Relaxed point defects in SrGa4Se7 (Pmn21)

Each is one defect in a periodic cell, named by the atoms that it adds and removes. Nearby atoms may have rearranged, and its site needn't be the most stable one. Unless it was free, the lattice is the bulk crystal's, which may come from another functional.

Ga in place of one Se atom (Ga33Se55Sr8, charge +1), relaxed in r2SCAN+rVV10:
96
Lattice="0 -12.9936 0 0 -6.4968 12.4793 -15.4162 0 0" pbc="T T T"
Ga -2.218 -8.673 1.578
Ga -3.926 -5.367 1.634
Ga -1.827 -2.364 1.623
Ga -3.859 -12.007 1.666
Ga -13.574 -2.302 1.731
Ga -11.614 -11.871 1.829
Ga -11.578 -5.327 1.821
Ga -13.527 -8.568 1.977
Se -1.806 -10.986 2.248
Se -1.678 -4.744 2.151
Se -5.976 -11.173 2.342
Se -4.338 -7.704 2.284
Se -6.003 -4.453 2.348
Se -3.941 -1.372 2.349
Se -13.715 -10.972 2.436
Se -13.745 -4.596 2.434
Se -11.483 -14.245 2.484
Se -0.035 -14.03 2.506
Se -9.485 -11.055 2.455
Se -11.317 -7.675 2.499
Se -9.465 -4.455 2.463
Sr -7.793 -13.809 2.918
Ga -0.334 -7.931 2.908
Sr -7.732 -7.209 2.913
Ga -5.836 -10.827 4.709
Ga -3.89 -7.584 4.696
Ga -5.856 -4.27 4.742
Ga -3.836 -14.182 4.805
Ga -9.58 -10.804 4.834
Ga -11.543 -14.175 4.941
Ga -11.458 -7.614 4.947
Ga -9.551 -4.266 4.852
Se -1.599 -8.207 5.24
Se -5.967 -14.994 5.449
Se -3.701 -11.803 5.412
Se -3.728 -5.253 5.413
Se -1.698 -14.981 5.49
Se -5.903 -8.559 5.47
Se -13.654 -15.05 5.624
Se -9.425 -15 5.588
Se -7.698 -12.047 5.62
Se -11.706 -11.821 5.602
Se -9.386 -8.547 5.584
Se -13.615 -8.396 5.557
Se -7.691 -5.544 5.63
Se -11.656 -5.276 5.627
Sr -15.309 -12.302 5.891
Sr -15.15 -5.396 6.144
Ga -1.719 -8.619 7.77
Ga -1.887 -15.178 7.87
Ga -3.874 -11.828 7.857
Ga -13.474 -8.649 7.94
Ga -3.813 -5.364 7.876
Ga -13.524 -15.162 8.025
Ga -11.57 -11.825 8.065
Ga -11.534 -5.289 8.089
Se -1.69 -10.942 8.337
Se -3.994 -14.173 8.546
Se -6 -11.044 8.544
Se -3.862 -7.741 8.485
Se -1.728 -17.449 8.565
Se -13.701 -10.927 8.613
Se -5.943 -4.617 8.585
Se -9.428 -17.426 8.717
Se -0.024 -13.914 8.744
Se -9.463 -10.964 8.694
Se -11.383 -7.652 8.727
Se -15.35 -7.377 8.701
Se -13.63 -17.41 8.797
Se -11.462 -14.149 8.808
Sr -7.818 -13.748 9.141
Sr -7.816 -7.231 9.125
Ga -5.877 -10.77 10.917
Ga -5.816 -17.34 10.962
Ga -3.933 -14.133 10.997
Ga -3.798 -7.705 10.973
Ga -9.578 -17.247 11.115
Ga -9.561 -10.771 11.092
Ga -11.526 -7.641 11.199
Ga -11.639 -14.1 11.291
Sr -0.219 -11.956 11.506
Se -6.017 -15.055 11.62
Se -5.951 -8.482 11.563
Se -3.693 -18.355 11.691
Se -1.806 -14.881 11.719
Se -3.783 -11.78 11.65
Se -1.684 -8.549 11.705
Se -11.693 -18.284 11.847
Se -9.501 -14.979 11.844
Se -11.674 -11.723 11.843
Se -13.655 -8.494 11.818
Se -9.403 -8.497 11.797
Se -7.702 -18.526 11.862
Se -7.682 -12.034 11.854
Se -13.809 -14.739 12.043
Sr -15.388 -18.732 12.307

Ga in place of one Se atom (Ga33Se55Sr8, charge +3), loosely relaxed in r2SCAN+rVV10:
96
Lattice="0 -12.9936 0 0 -6.4968 12.4793 -15.4162 0 0" pbc="T T T"
Ga -13.122 -8.88 1.447
Ga -2.278 -8.849 1.454
Ga -11.541 -11.984 1.733
Ga -3.883 -11.96 1.733
Ga -11.569 -5.279 1.691
Ga -3.855 -5.261 1.694
Ga -13.6 -2.295 1.687
Ga -1.827 -2.281 1.686
Se -13.691 -10.989 2.287
Se -1.73 -10.967 2.291
Se -13.77 -4.625 2.279
Se -1.653 -4.609 2.278
Se -9.463 -11.097 2.389
Se -5.96 -11.074 2.39
Se -11.321 -7.648 2.383
Se -4.092 -7.63 2.386
Se -9.452 -4.501 2.409
Se -5.975 -4.486 2.41
Se -11.488 -1.319 2.429
Se -3.936 -1.297 2.431
Se -0.002 -13.955 2.493
Sr -7.7 -13.815 2.918
Sr -7.705 -7.234 2.886
Ga -0.006 -8.385 3.47
Ga -9.593 -10.839 4.767
Ga -5.828 -10.83 4.771
Ga -11.497 -7.617 4.834
Ga -3.923 -7.592 4.836
Ga -9.573 -4.293 4.804
Ga -5.862 -4.281 4.807
Ga -11.565 -14.198 4.898
Ga -3.852 -14.183 4.902
Se -13.695 -8.38 5.441
Se -9.44 -15.021 5.516
Se -5.978 -15.006 5.521
Se -11.731 -11.826 5.507
Se -3.687 -11.81 5.507
Se -9.45 -8.564 5.487
Se -5.964 -8.552 5.489
Se -1.703 -8.284 5.456
Se -11.707 -5.291 5.517
Se -3.726 -5.265 5.515
Se -13.688 -15.058 5.572
Se -1.727 -15.04 5.574
Se -7.708 -12.053 5.618
Se -7.714 -5.566 5.622
Sr -15.399 -12.389 6.029
Sr -0.007 -5.255 6.144
Ga -13.601 -8.673 7.928
Ga -1.813 -8.662 7.937
Ga -13.532 -15.185 7.969
Ga -1.883 -15.178 7.97
Ga -11.548 -11.823 7.964
Ga -3.868 -11.81 7.964
Ga -11.585 -5.348 7.986
Ga -3.837 -5.338 7.983
Se -13.713 -10.964 8.521
Se -1.696 -10.958 8.507
Se -9.433 -10.995 8.603
Se -5.985 -10.988 8.603
Se -11.467 -7.726 8.587
Se -3.951 -7.716 8.587
Se -9.471 -4.529 8.644
Se -5.952 -4.525 8.647
Se -13.657 -17.438 8.719
Se -1.762 -17.434 8.715
Se -11.432 -14.17 8.656
Se -3.982 -14.158 8.658
Se -15.409 -7.341 8.689
Se -15.414 -13.94 8.805
Sr -7.703 -13.739 9.129
Sr -7.71 -7.211 9.127
Ga -9.594 -17.289 11.026
Ga -5.83 -17.283 11.03
Ga -9.544 -10.759 10.988
Ga -5.877 -10.754 10.99
Ga -11.535 -14.065 11.098
Ga -3.882 -14.05 11.101
Ga -11.565 -7.695 11.063
Ga -3.863 -7.681 11.065
Se -11.672 -11.72 11.722
Se -3.746 -11.706 11.725
Sr -15.406 -11.619 11.693
Se -9.436 -8.486 11.691
Se -5.991 -8.478 11.688
Se -11.718 -18.339 11.769
Se -3.702 -18.325 11.769
Se -9.477 -15.019 11.757
Se -5.941 -15.009 11.755
Se -13.751 -14.766 11.786
Se -1.663 -14.745 11.786
Se -7.71 -12.027 11.846
Se -13.696 -8.533 11.758
Se -1.732 -8.518 11.758
Se -7.711 -18.503 11.871
Sr -15.411 -18.81 12.1

Ga in place of one Se atom (Ga33Se55Sr8, charge -1), relaxed in r2SCAN+rVV10:
96
Lattice="0 -12.9936 0 0 -6.4968 12.4793 -15.4162 0 0" pbc="T T T"
Ga -1.847 -8.664 1.621
Ga -13.558 -2.191 1.632
Ga -1.85 -2.163 1.594
Ga -11.518 -11.866 1.742
Ga -3.847 -11.829 1.678
Ga -13.543 -8.738 1.696
Ga -3.844 -5.306 1.682
Ga -11.606 -5.381 1.823
Se -3.964 -14.187 2.345
Se -9.411 -10.987 2.335
Se -5.978 -11.033 2.341
Se -1.727 -10.95 2.286
Se -3.977 -7.664 2.318
Se -1.709 -4.457 2.261
Se -11.474 -14.219 2.399
Se -13.641 -11.012 2.393
Se -13.714 -4.458 2.38
Se -5.962 -4.47 2.362
Se -15.41 -13.936 2.49
Se -11.454 -7.738 2.462
Se -15.38 -7.441 2.487
Se -9.517 -4.506 2.48
Sr -7.685 -7.154 2.894
Sr -7.882 -13.696 2.98
Ga -5.846 -10.764 4.723
Ga -3.898 -14.091 4.812
Ga -11.886 -13.856 4.839
Ga -9.631 -10.766 4.769
Ga -3.81 -7.59 4.768
Ga -5.896 -4.211 4.75
Ga -11.444 -7.806 4.926
Ga -9.728 -4.2 4.853
Se -6.033 -14.932 5.427
Se -3.713 -11.735 5.443
Se -9.243 -8.452 5.398
Se -5.905 -8.467 5.422
Se -1.636 -8.27 5.397
Se -9.728 -14.91 5.525
Se -1.772 -14.937 5.489
Se -3.777 -5.229 5.456
Se -13.759 -15.258 5.595
Se -7.698 -11.969 5.608
Se -13.208 -9.409 5.58
Se -11.853 -5.483 5.583
Se -7.779 -5.42 5.609
Ga -11.693 -11.541 5.681
Sr -0.035 -5.263 5.957
Sr -15.225 -12.406 6.117
Ga -1.795 -8.669 7.746
Ga -1.888 -15.175 7.877
Ga -3.855 -11.802 7.898
Ga -3.874 -5.363 7.903
Ga -13.522 -15.246 7.979
Ga -13.494 -8.923 7.988
Ga -11.656 -5.439 8.047
Ga -11.659 -11.824 8.051
Se -15.275 -7.418 8.43
Se -1.713 -10.95 8.458
Se -3.986 -14.165 8.587
Se -5.997 -11.042 8.603
Se -3.911 -7.72 8.553
Se -9.519 -4.578 8.617
Se -6.013 -4.6 8.571
Se -1.776 -4.469 8.567
Se -11.438 -14.216 8.719
Se -11.404 -7.784 8.682
Se -13.714 -17.491 8.75
Se -0.004 -14.001 8.783
Se -9.491 -10.988 8.798
Se -13.753 -11.043 8.976
Sr -7.816 -13.684 9.137
Sr -7.818 -7.337 9.117
Ga -5.854 -17.3 10.941
Ga -9.579 -17.301 11.005
Ga -3.861 -14.121 11.045
Ga -5.841 -10.787 10.986
Ga -3.837 -7.631 11.01
Ga -11.546 -14.194 11.145
Ga -9.553 -10.796 11.15
Ga -11.537 -7.691 11.146
Se -5.978 -15.014 11.625
Se -5.958 -8.496 11.633
Se -3.741 -18.274 11.694
Se -9.417 -15.038 11.737
Se -1.722 -14.901 11.721
Se -3.722 -11.763 11.701
Se -13.7 -8.466 11.734
Se -1.691 -8.388 11.684
Se -7.706 -18.557 11.797
Se -11.684 -18.323 11.761
Se -13.665 -15.037 11.792
Se -7.665 -12.045 11.929
Se -11.665 -11.851 11.865
Se -9.438 -8.521 11.857
Sr -15.275 -12.221 12.18
Sr -15.307 -18.665 12.264

Ga in place of one Se atom (Ga33Se55Sr8, charge -3), loosely relaxed in r2SCAN+rVV10:
96
Lattice="0 -12.9936 0 0 -6.4968 12.4793 -15.4162 0 0" pbc="T T T"
Ga -1.832 -8.702 1.622
Ga -1.822 -2.202 1.636
Ga -11.503 -11.881 1.718
Ga -3.862 -11.864 1.728
Ga -13.519 -8.718 1.655
Ga -3.834 -5.366 1.696
Ga -13.468 -2.184 1.673
Ga -11.561 -5.366 1.796
Se -13.673 -11.007 2.232
Se -1.726 -10.991 2.287
Se -1.701 -4.503 2.268
Se -11.411 -14.198 2.441
Se -3.936 -14.227 2.374
Se -6.006 -11.097 2.381
Se -9.438 -10.949 2.353
Se -3.952 -7.724 2.357
Se -5.963 -4.578 2.368
Se -13.676 -4.463 2.371
Se -15.377 -13.958 2.482
Se -11.441 -7.709 2.469
Se -15.386 -7.453 2.457
Se -9.448 -4.53 2.458
Sr -7.803 -7.285 2.941
Sr -8.003 -13.687 3.022
Ga -3.879 -14.133 4.849
Ga -9.972 -10.85 4.814
Ga -5.95 -10.836 4.783
Ga -3.836 -7.645 4.825
Ga -5.858 -4.27 4.757
Ga -9.565 -4.227 4.854
Ga -11.48 -7.64 4.962
Ga -11.636 -13.765 5.076
Ga -12.31 -11.397 5.28
Se -6.018 -14.974 5.415
Se -5.953 -8.518 5.429
Se -1.74 -14.946 5.484
Se -3.777 -11.766 5.469
Se -9.368 -8.51 5.464
Se -1.673 -8.346 5.482
Se -3.736 -5.273 5.467
Se -13.675 -15.257 5.589
Se -9.48 -14.996 5.561
Se -7.853 -11.972 5.631
Se -13.658 -8.348 5.608
Se -7.69 -5.545 5.604
Se -11.672 -5.289 5.577
Sr -15.192 -12.392 6.145
Sr -15.189 -5.522 6.083
Ga -11.607 -11.744 7.628
Ga -13.472 -15.25 7.937
Ga -1.819 -15.177 7.871
Ga -3.834 -11.83 7.927
Ga -1.811 -8.688 7.854
Ga -3.818 -5.375 7.921
Ga -13.574 -8.766 7.992
Ga -11.554 -5.376 8.031
Se -1.704 -10.985 8.519
Se -3.935 -14.199 8.586
Se -5.981 -11.074 8.597
Se -3.939 -7.732 8.592
Se -9.413 -4.561 8.637
Se -5.965 -4.633 8.575
Se -1.721 -4.471 8.564
Se -11.422 -14.153 8.696
Se -9.465 -10.899 8.709
Se -11.411 -7.73 8.669
Se -15.412 -7.403 8.737
Se -13.624 -17.493 8.771
Se -15.366 -14.01 8.804
Se -13.687 -10.946 8.856
Sr -7.967 -13.656 8.984
Sr -7.848 -7.398 9.096
Ga -5.844 -17.321 10.944
Ga -9.545 -17.298 11.019
Ga -3.867 -14.162 11.044
Ga -9.565 -10.779 11.049
Ga -5.868 -10.833 10.981
Ga -11.528 -14.16 11.092
Ga -11.521 -7.666 11.12
Ga -3.863 -7.671 11.052
Se -5.993 -15.034 11.599
Se -5.982 -8.543 11.649
Se -11.653 -18.309 11.738
Se -3.743 -18.315 11.731
Se -9.413 -15.03 11.736
Se -1.724 -14.925 11.721
Se -3.747 -11.807 11.71
Se -1.727 -8.465 11.722
Se -7.685 -18.578 11.809
Se -13.657 -14.953 11.762
Se -11.657 -11.821 11.832
Se -13.653 -8.484 11.766
Se -9.433 -8.524 11.829
Se -7.71 -12.076 11.864
Sr -15.256 -12.193 12.145
Sr -15.359 -18.763 12.188

Ga in place of one Se atom (Ga33Se55Sr8, charge +2, atomic moments summing to 0.6 μB), relaxed in r2SCAN+rVV10:
96
Lattice="0 -12.9936 0 0 -6.4968 12.4793 -15.4162 0 0" pbc="T T T"
Ga -11.564 -11.965 1.731
Ga -3.854 -11.938 1.73
Ga -13.346 -8.73 1.683
Ga -2.08 -8.709 1.678
Ga -11.552 -5.328 1.704
Ga -3.877 -5.317 1.7
Ga -13.592 -2.319 1.674
Ga -1.834 -2.309 1.668
Se -13.684 -11.022 2.313
Se -1.729 -10.998 2.312
Se -13.759 -4.657 2.276
Se -1.671 -4.644 2.272
Se -9.463 -11.112 2.385
Se -5.956 -11.088 2.385
Se -11.282 -7.686 2.383
Se -4.146 -7.674 2.383
Se -9.448 -4.491 2.407
Se -5.977 -4.471 2.407
Se -11.484 -1.324 2.414
Se -3.935 -1.298 2.415
Se -0.003 -14.008 2.502
Sr -7.696 -13.808 2.925
Sr -7.704 -7.222 2.898
Ga -0.005 -8.201 3.239
Ga -9.592 -10.837 4.761
Ga -5.829 -10.827 4.763
Ga -11.498 -7.601 4.819
Ga -3.923 -7.58 4.817
Ga -9.563 -4.286 4.8
Ga -5.865 -4.274 4.803
Ga -11.564 -14.197 4.878
Ga -3.854 -14.183 4.88
Se -13.726 -8.323 5.39
Se -1.687 -8.282 5.388
Se -9.44 -15.013 5.517
Se -5.976 -15.002 5.525
Se -11.721 -11.831 5.51
Se -3.697 -11.815 5.505
Se -9.46 -8.567 5.499
Se -5.957 -8.554 5.5
Se -11.692 -5.274 5.518
Se -3.732 -5.253 5.513
Se -13.685 -15.047 5.57
Se -1.731 -15.03 5.567
Se -7.708 -12.045 5.619
Se -7.711 -5.563 5.629
Sr -15.405 -12.361 5.963
Sr -15.406 -5.295 6.15
Ga -13.601 -8.656 7.869
Ga -1.813 -8.65 7.868
Ga -13.534 -15.177 7.968
Ga -1.883 -15.17 7.964
Ga -11.553 -11.835 7.967
Ga -3.863 -11.826 7.961
Ga -11.578 -5.34 7.985
Ga -3.836 -5.332 7.979
Se -13.714 -10.949 8.484
Se -1.698 -10.946 8.473
Se -9.436 -11.007 8.603
Se -5.983 -11.002 8.601
Se -11.474 -7.718 8.579
Se -3.941 -7.71 8.578
Se -9.461 -4.531 8.649
Se -5.956 -4.53 8.647
Se -13.655 -17.434 8.711
Se -1.758 -17.43 8.701
Se -11.441 -14.174 8.68
Se -3.976 -14.165 8.676
Se -15.414 -7.358 8.678
Se 0.001 -13.928 8.789
Sr -7.705 -13.744 9.141
Sr -7.708 -7.225 9.12
Ga -9.595 -17.293 11.035
Ga -5.823 -17.288 11.033
Ga -9.547 -10.767 10.988
Ga -5.877 -10.76 10.986
Ga -11.566 -14.103 11.139
Ga -3.859 -14.084 11.134
Ga -11.577 -7.689 11.06
Ga -3.845 -7.678 11.059
Se -9.469 -15.02 11.748
Se -5.951 -15.012 11.742
Sr -15.404 -11.771 11.686
Se -11.659 -11.74 11.731
Se -3.763 -11.723 11.727
Se -9.441 -8.488 11.673
Se -5.981 -8.479 11.671
Se -1.722 -8.521 11.747
Se -11.718 -18.335 11.761
Se -3.697 -18.322 11.759
Se -13.7 -8.534 11.752
Se -7.707 -18.514 11.862
Se -13.754 -14.774 11.869
Se -1.671 -14.751 11.867
Se -7.71 -12.028 11.853
Sr -15.413 -18.776 12.207

Ga in place of one Se atom (Ga33Se55Sr8, charge -2, atomic moments summing to 0.6 μB), relaxed in r2SCAN+rVV10:
96
Lattice="0 -12.9936 0 0 -6.4968 12.4793 -15.4162 0 0" pbc="T T T"
Ga -1.814 -8.656 1.636
Ga -13.532 -2.185 1.623
Ga -1.836 -2.164 1.592
Ga -11.505 -11.874 1.72
Ga -3.832 -11.823 1.684
Ga -13.477 -8.715 1.694
Ga -3.842 -5.318 1.685
Ga -11.584 -5.374 1.865
Se -3.951 -14.184 2.341
Se -13.628 -11.004 2.33
Se -5.962 -11.026 2.345
Se -1.708 -10.951 2.283
Se -3.948 -7.675 2.317
Se -1.705 -4.46 2.253
Se -11.455 -14.216 2.4
Se -9.434 -10.95 2.368
Se -5.966 -4.502 2.363
Se -13.71 -4.446 2.375
Se -15.394 -13.935 2.474
Se -11.415 -7.707 2.493
Se -15.339 -7.444 2.498
Se -9.517 -4.413 2.482
Sr -7.898 -13.631 2.998
Sr -7.868 -7.114 2.955
Ga -5.861 -10.716 4.732
Ga -5.896 -4.2 4.747
Ga -3.899 -14.065 4.812
Ga -9.696 -10.715 4.82
Ga -3.828 -7.562 4.771
Ga -11.877 -13.855 4.853
Ga -9.702 -4.07 4.875
Ga -11.642 -7.768 5.051
Se -6.035 -14.908 5.41
Se -9.332 -8.405 5.442
Se -5.945 -8.412 5.397
Se -1.661 -8.273 5.393
Se -3.768 -5.197 5.443
Se -1.779 -14.917 5.482
Se -9.662 -14.775 5.524
Se -3.726 -11.706 5.452
Se -13.776 -15.243 5.599
Se -7.713 -11.91 5.607
Se -13.483 -9.739 5.587
Se -7.788 -5.369 5.615
Se -11.759 -5.282 5.568
Ga -11.757 -11.573 5.69
Sr -15.307 -5.312 5.959
Sr -15.213 -12.399 6.195
Ga -1.802 -8.675 7.74
Ga -1.865 -15.193 7.866
Ga -3.84 -11.814 7.906
Ga -13.561 -9.063 7.933
Ga -3.86 -5.362 7.885
Ga -13.524 -15.267 7.978
Ga -11.635 -5.421 7.989
Ga -11.665 -11.886 8.056
Se -15.263 -7.473 8.43
Se -1.71 -10.948 8.486
Se -3.919 -7.72 8.541
Se -1.746 -4.496 8.533
Se -3.96 -14.18 8.589
Se -5.989 -11.067 8.603
Se -11.469 -7.807 8.579
Se -9.496 -4.597 8.623
Se -5.997 -4.605 8.571
Se -11.428 -14.267 8.739
Se -13.696 -17.513 8.759
Se -0.001 -14.033 8.813
Se -9.487 -11.033 8.774
Sr -7.821 -13.707 9.123
Se -13.706 -11.105 9.112
Sr -7.84 -7.356 9.053
Ga -5.847 -17.308 10.944
Ga -9.57 -17.321 11.002
Ga -5.842 -10.812 10.987
Ga -11.556 -7.706 11.044
Ga -3.846 -7.639 11.002
Ga -3.835 -14.134 11.051
Ga -9.545 -10.812 11.12
Ga -11.524 -14.202 11.163
Se -5.96 -15.019 11.618
Se -5.967 -8.513 11.61
Se -11.67 -18.346 11.736
Se -3.733 -18.283 11.693
Se -9.397 -15.06 11.744
Se -1.693 -14.9 11.731
Se -3.719 -11.773 11.701
Se -13.703 -8.457 11.727
Se -1.698 -8.39 11.678
Se -7.694 -18.576 11.793
Se -13.649 -15.031 11.794
Se -9.458 -8.523 11.78
Se -7.668 -12.059 11.929
Se -11.63 -11.862 11.896
Sr -15.303 -18.659 12.248
Sr -15.218 -12.21 12.175

Ga in place of one Sr atom (Ga33Se56Sr7, charge +1), loosely relaxed in r2SCAN+rVV10:
96
Lattice="0 -12.9936 0 0 -6.4968 12.4793 -15.4162 0 0" pbc="T T T"
Ga -0.005 -12.71 0.902
Ga -13.572 -8.769 1.52
Ga -1.844 -8.768 1.523
Ga -11.522 -11.923 1.641
Ga -3.895 -11.922 1.644
Ga -11.553 -5.452 1.692
Ga -3.863 -5.451 1.692
Ga -13.46 -2.304 1.708
Ga -1.953 -2.3 1.712
Se -13.727 -11.124 2.212
Se -1.692 -11.125 2.22
Se -13.693 -4.583 2.26
Se -1.721 -4.583 2.254
Se -11.393 -14.244 2.418
Se -4.022 -14.244 2.42
Se -5.961 -11.053 2.392
Se -9.46 -11.045 2.392
Se -11.473 -7.816 2.361
Se -3.944 -7.815 2.361
Se 0.001 -7.573 2.437
Se -9.459 -4.604 2.38
Se -5.957 -4.602 2.38
Se -15.414 -14.227 2.779
Sr -7.713 -13.765 2.914
Sr -7.708 -7.289 2.884
Ga -9.581 -10.796 4.781
Ga -5.84 -10.796 4.78
Ga -11.575 -7.678 4.832
Ga -3.845 -7.674 4.832
Ga -9.584 -4.326 4.763
Ga -5.836 -4.323 4.763
Ga -11.534 -14.148 4.89
Ga -3.885 -14.144 4.891
Se -9.448 -8.517 5.45
Se -5.971 -8.514 5.448
Se -13.666 -14.952 5.536
Se -9.425 -15.043 5.471
Se -5.995 -15.038 5.469
Se -1.752 -14.949 5.536
Se -11.703 -11.786 5.501
Se -3.717 -11.783 5.501
Se -13.698 -8.494 5.499
Se -1.722 -8.488 5.499
Se -11.706 -5.318 5.48
Se -3.712 -5.315 5.48
Se -7.71 -12.045 5.615
Se -7.708 -5.562 5.601
Sr 0.001 -12.203 6.127
Sr 0.001 -5.727 6.102
Ga -13.538 -15.204 7.921
Ga -1.878 -15.202 7.921
Ga -13.571 -8.684 7.891
Ga -1.845 -8.682 7.891
Ga -11.577 -5.326 7.947
Ga -3.839 -5.325 7.946
Ga -11.581 -11.816 7.973
Ga -3.836 -11.813 7.973
Se -13.676 -17.465 8.607
Se -1.74 -17.465 8.606
Se -11.418 -14.173 8.604
Se -3.999 -14.17 8.604
Se -9.461 -10.969 8.615
Se -5.956 -10.966 8.614
Se -13.68 -10.947 8.642
Se -1.737 -10.947 8.64
Se -11.462 -7.682 8.643
Se -3.954 -7.68 8.645
Se -9.448 -4.507 8.602
Se -5.969 -4.506 8.604
Se 0 -13.942 8.739
Se 0 -7.456 8.764
Sr -7.704 -13.674 9.116
Sr -7.707 -7.199 9.139
Ga -9.531 -17.216 10.988
Ga -5.886 -17.21 10.989
Ga -9.59 -10.718 10.996
Ga -5.825 -10.714 10.996
Ga -11.528 -14.107 11.055
Ga -3.888 -14.101 11.055
Ga -11.576 -7.49 11.082
Ga -3.838 -7.476 11.082
Se -13.644 -14.996 11.649
Se -11.651 -18.149 11.708
Se -3.764 -18.138 11.71
Se -1.772 -14.989 11.652
Se -9.406 -14.935 11.688
Se -6.009 -14.928 11.69
Se -11.692 -11.756 11.729
Se -3.723 -11.75 11.729
Se -9.506 -8.452 11.743
Se -5.905 -8.445 11.743
Se -7.707 -18.487 11.848
Se -7.707 -11.929 11.836
Se -13.791 -8.038 11.93
Se -1.618 -8.013 11.938
Sr -15.409 -12.375 12.113

Ga in place of one Sr atom (Ga33Se56Sr7, charge -1), relaxed in r2SCAN+rVV10:
96
Lattice="0 -12.9936 0 0 -6.4968 12.4793 -15.4162 0 0" pbc="T T T"
Ga 0 -12.081 0.374
Ga -13.556 -2.186 1.623
Ga -1.859 -2.183 1.622
Ga -11.59 -11.833 1.737
Ga -3.825 -11.833 1.736
Ga -13.556 -8.687 1.657
Ga -1.861 -8.685 1.655
Ga -11.586 -5.334 1.748
Ga -3.829 -5.332 1.747
Se -11.442 -14.186 2.395
Se -3.973 -14.186 2.396
Se -9.456 -11.013 2.393
Se -5.961 -11.014 2.392
Se -11.435 -7.687 2.406
Se -3.981 -7.684 2.406
Se -13.684 -4.453 2.39
Se -9.451 -4.522 2.397
Se -5.965 -4.521 2.398
Se -1.73 -4.453 2.386
Se 0.001 -13.93 2.513
Se -13.645 -10.924 2.489
Se -1.771 -10.923 2.486
Se 0 -7.43 2.494
Sr -7.707 -13.72 2.868
Sr -7.706 -7.238 2.896
Ga -9.573 -10.783 4.774
Ga -5.843 -10.782 4.773
Ga -9.576 -4.287 4.78
Ga -5.841 -4.285 4.781
Ga -11.548 -14.143 4.851
Ga -3.869 -14.141 4.853
Ga -11.544 -7.64 4.863
Ga -3.873 -7.638 4.863
Se -13.672 -14.957 5.512
Se -9.43 -15.005 5.471
Se -5.987 -15.002 5.471
Se -1.746 -14.955 5.514
Se -11.669 -11.796 5.536
Se -3.747 -11.794 5.537
Se -9.43 -8.511 5.48
Se -5.987 -8.509 5.479
Se -13.672 -8.449 5.514
Se -1.745 -8.446 5.514
Se -11.677 -5.291 5.528
Se -3.738 -5.288 5.528
Se -7.708 -12.031 5.612
Se -7.708 -5.528 5.622
Sr 0 -12.24 6.007
Sr 0 -5.743 6.072
Ga -13.543 -15.218 7.897
Ga -1.873 -15.216 7.899
Ga -13.561 -8.701 7.897
Ga -1.857 -8.702 7.897
Ga -11.566 -11.856 7.996
Ga -3.851 -11.856 7.996
Ga -11.579 -5.354 7.993
Ga -3.836 -5.356 7.993
Se -11.432 -14.209 8.649
Se -3.986 -14.208 8.65
Se -13.687 -10.987 8.582
Se -1.73 -10.988 8.582
Se -11.445 -7.712 8.646
Se -3.973 -7.713 8.647
Se -13.683 -4.483 8.611
Se -1.733 -4.484 8.61
Se 0.001 -13.961 8.717
Se -9.438 -11.043 8.653
Se -5.979 -11.043 8.652
Se -9.449 -4.547 8.665
Se -5.966 -4.547 8.665
Se -0.001 -7.481 8.757
Sr -7.707 -13.775 9.179
Sr -7.706 -7.252 9.168
Ga -9.577 -10.787 11.038
Ga -5.842 -10.785 11.038
Ga -9.596 -17.319 11.057
Ga -5.821 -17.316 11.058
Ga -11.547 -14.152 11.118
Ga -3.871 -14.146 11.118
Ga -11.596 -7.664 11.113
Ga -3.819 -7.662 11.115
Se -9.434 -15.031 11.732
Se -5.983 -15.027 11.733
Se -13.677 -8.563 11.74
Se -1.733 -8.55 11.739
Se -9.445 -8.506 11.709
Se -5.97 -8.502 11.71
Se -11.714 -18.287 11.769
Se -3.702 -18.285 11.768
Se -13.676 -14.947 11.759
Se -1.74 -14.94 11.758
Se -11.681 -11.797 11.767
Se -3.736 -11.791 11.766
Se -7.708 -18.545 11.887
Se -7.708 -12.039 11.875
Sr -15.412 -12.183 12.27
